Relaxed crystal structures

Ir7Zn4Ge6 (Im-3m), relaxed in r2SCAN:
{"group": "Im-3m", "cell": {"a": 8.022}, "sites": [["Zn", "8c", 0.25, 0.25, 0.25], ["Ir", "2a", 0, 0, 0], ["Ir", "12d", 0.25, 0, 0.5], ["Ge", "12e", 0.3041, 0, 0]]}

Ir4Ge5 (P-4c2), relaxed in PBEsol:
{"group": "P-4c2", "cell": {"a": 5.613, "c": 18.367}, "sites": [["Ir", "2c", 0, 0, 0], ["Ir", "4i", 0, 0.5, 0.0555], ["Ir", "4h", 0.5, 0.5, 0.1358], ["Ir", "4i", 0, 0.5, 0.323], ["Ir", "2a", 0, 0, 0.25], ["Ge", "4e", 0.323, 0.323, 0.25], ["Ge", "8j", 0.3431, 0.1965, 0.0554], ["Ge", "8j", 0.2252, 0.1439, 0.8551]]}

Ir4GaGe4 (P-4c2), relaxed in r2SCAN:
{"group": "P-4c2", "cell": {"a": 5.679, "c": 18.277}, "sites": [["Ir", "2c", 0, 0, 0], ["Ir", "4i", 0, 0.5, 0.056], ["Ir", "4h", 0.5, 0.5, 0.1338], ["Ir", "4i", 0, 0.5, 0.3293], ["Ir", "2a", 0, 0, 0.25], ["Ga", "4e", 0.3209, 0.3209, 0.25], ["Ge", "8j", 0.3376, 0.1974, 0.0548], ["Ge", "8j", 0.2437, 0.15, 0.8487]]}

Mn4Ir7Ge6 (Im-3m), relaxed in PBEsol:
{"group": "Im-3m", "cell": {"a": 7.958}, "sites": [["Mn", "8c", 0.25, 0.25, 0.25], ["Ir", "2a", 0, 0, 0], ["Ir", "12d", 0.25, 0, 0.5], ["Ge", "12e", 0.3062, 0, 0]]}

Mg4Rh7Ge6 (Im-3m), relaxed in PBEsol:
{"group": "Im-3m", "cell": {"a": 8.04}, "sites": [["Mg", "8c", 0.25, 0.25, 0.25], ["Rh", "2a", 0, 0, 0], ["Rh", "12d", 0.25, 0, 0.5], ["Ge", "12e", 0.3123, 0, 0]]}

Mg4Rh4Pt3Ge6 (Pm-3n), relaxed in r2SCAN:
{"group": "Pm-3n", "cell": {"a": 8.113}, "sites": [["Mg", "8e", 0.25, 0.25, 0.25], ["Rh", "2a", 0, 0, 0], ["Rh", "6c", 0.25, 0, 0.5], ["Pt", "6d", 0.25, 0.5, 0], ["Ge", "12f", 0.3099, 0, 0]]}

Ir4GaGe3 (Pm), relaxed in PBEsol:
{"group": "Pm", "cell": {"a": 5.522, "b": 3.642, "c": 6.162, "beta": 89.78}, "sites": [["Ir", "1a", 0.001, 0, 0.209], ["Ir", "1a", 0.5056, 0, 0.2904], ["Ir", "1b", 0.9879, 0.5, 0.8029], ["Ir", "1b", 0.4903, 0.5, 0.7136], ["Ga", "1a", 0.1897, 0, 0.5873], ["Ge", "1a", 0.6904, 0, 0.9153], ["Ge", "1b", 0.8098, 0.5, 0.4245], ["Ge", "1b", 0.3028, 0.5, 0.0907]]}

RhIr3GaGe3 (Pm), relaxed in PBEsol:
{"group": "Pm", "cell": {"a": 5.555, "b": 3.582, "c": 6.189, "beta": 89.86}, "sites": [["Ir", "1a", 0.001, 0, 0.209], ["Ir", "1a", 0.5069, 0, 0.2873], ["Ir", "1b", 0.9864, 0.5, 0.803], ["Rh", "1b", 0.4909, 0.5, 0.7119], ["Ga", "1a", 0.1926, 0, 0.5839], ["Ge", "1a", 0.6926, 0, 0.915], ["Ge", "1b", 0.8089, 0.5, 0.4281], ["Ge", "1b", 0.301, 0.5, 0.0852]]}

Ir3PtGaGe3 (Pm), relaxed in r2SCAN:
{"group": "Pm", "cell": {"a": 5.567, "b": 3.609, "c": 6.318, "beta": 89.87}, "sites": [["Ir", "1a", 0.001, 0, 0.209], ["Ir", "1a", 0.5051, 0, 0.277], ["Ir", "1b", 0.9924, 0.5, 0.796], ["Pt", "1b", 0.4938, 0.5, 0.7122], ["Ga", "1a", 0.1926, 0, 0.5744], ["Ge", "1a", 0.7059, 0, 0.9201], ["Ge", "1b", 0.813, 0.5, 0.4225], ["Ge", "1b", 0.2952, 0.5, 0.087]]}
